Relaxed surfaces of MnSnO3 (R-3)

Miller indices refer to the conventional cell with roughly a = 5.4 Å, c = 14.5 Å. A slab's termination, or an adsorbate's site, needn't be the most stable one. Unless it was free, the lattice is the bulk crystal's, which may come from another functional.

A (0001) slab with OH added as an adsorbate (1 H, 4 Mn, 13 O and 4 Sn atoms, net moment 1 μB), relaxed in r2SCAN with the first 11 atoms held:
22
Lattice="5.3615 0 0 -2.6807 4.6432 0 0 0 23.0938" pbc="T T F"
Mn 0 0 6.368
O 3.433 0.054 6.732
O 1.011 1.643 6.732
O 3.598 2.946 6.732
Sn 0 3.095 7.717
Sn 2.681 1.548 7.978
O -0.893 1.708 9.017
O 1.648 3.016 9.017
O -0.755 4.563 9.017
Mn 0 0 9.869
Mn 0 3.095 10.725
O 0.9 1.36 11.539
O 3.4 3.199 11.539
O 3.712 0.101 11.577
Sn 2.675 1.566 12.57
Sn 5.351 0.014 12.87
O 1.781 0.09 13.821
O -0.923 1.622 13.769
O 1.847 3.022 13.794
Mn 0.019 3.161 14.493
O 0.49 3.895 16.043
H 2.776 0.116 16.208

A (0001) slab (4 Mn, 12 O and 4 Sn atoms), relaxed in r2SCAN with the first 11 atoms held:
20
Lattice="5.3615 0 0 -2.6807 4.6432 0 0 0 23.0938" pbc="T T F"
Mn 0 0 6.368
O 3.433 0.054 6.732
O 1.011 1.643 6.732
O 3.598 2.946 6.732
Sn 0 3.095 7.717
Sn 2.681 1.548 7.978
O -0.893 1.708 9.017
O 1.648 3.016 9.017
O -0.755 4.563 9.017
Mn 0 0 9.869
Mn 0 3.095 10.725
O 3.713 0.079 11.579
O 0.893 1.388 11.578
O 3.436 3.176 11.578
Sn 2.68 1.548 12.617
Sn 0 0 12.877
O 1.763 0.15 13.863
O 4.35 1.453 13.863
O 1.928 3.041 13.863
Mn -0.001 3.096 14.224

A (0001) slab (4 Mn, 12 O and 4 Sn atoms), relaxed in HSE06+D4 with the first 11 atoms held:
20
Lattice="5.3615 0 0 -2.6807 4.6432 0 0 0 23.0938" pbc="T T F"
Mn 0 0 6.368
O 3.433 0.054 6.732
O 1.011 1.643 6.732
O 3.598 2.946 6.732
Sn 0 3.095 7.717
Sn 2.681 1.548 7.978
O -0.893 1.708 9.017
O 1.648 3.016 9.017
O -0.755 4.563 9.017
Mn 0 0 9.869
Mn 0 3.095 10.725
O 3.714 0.084 11.57
O 0.897 1.385 11.57
O 3.432 3.174 11.57
Sn 2.681 1.548 12.591
Sn 0 0 12.853
O 1.761 0.153 13.825
O 4.348 1.448 13.825
O 1.933 3.042 13.825
Mn 0 3.095 14.18

A (0001) slab with OH added as an adsorbate (1 H, 4 Mn, 13 O and 4 Sn atoms, net moment 1 μB), relaxed in HSE06+D4 with the first 11 atoms held:
22
Lattice="5.3615 0 0 -2.6807 4.6432 0 0 0 23.0938" pbc="T T F"
Mn 0 0 6.368
O 3.433 0.054 6.732
O 1.011 1.643 6.732
O 3.598 2.946 6.732
Sn 0 3.095 7.717
Sn 2.681 1.548 7.978
O -0.893 1.708 9.017
O 1.648 3.016 9.017
O -0.755 4.563 9.017
Mn 0 0 9.869
Mn 0 3.095 10.725
O 0.907 1.357 11.532
O 3.393 3.198 11.532
O 3.713 0.11 11.572
Sn 2.675 1.569 12.545
Sn 5.352 0.015 12.845
O -0.92 1.624 13.728
O 1.78 0.089 13.782
O 1.847 3.026 13.756
Mn 0.018 3.161 14.449
O 0.484 3.894 15.99
H 2.794 0.123 16.15
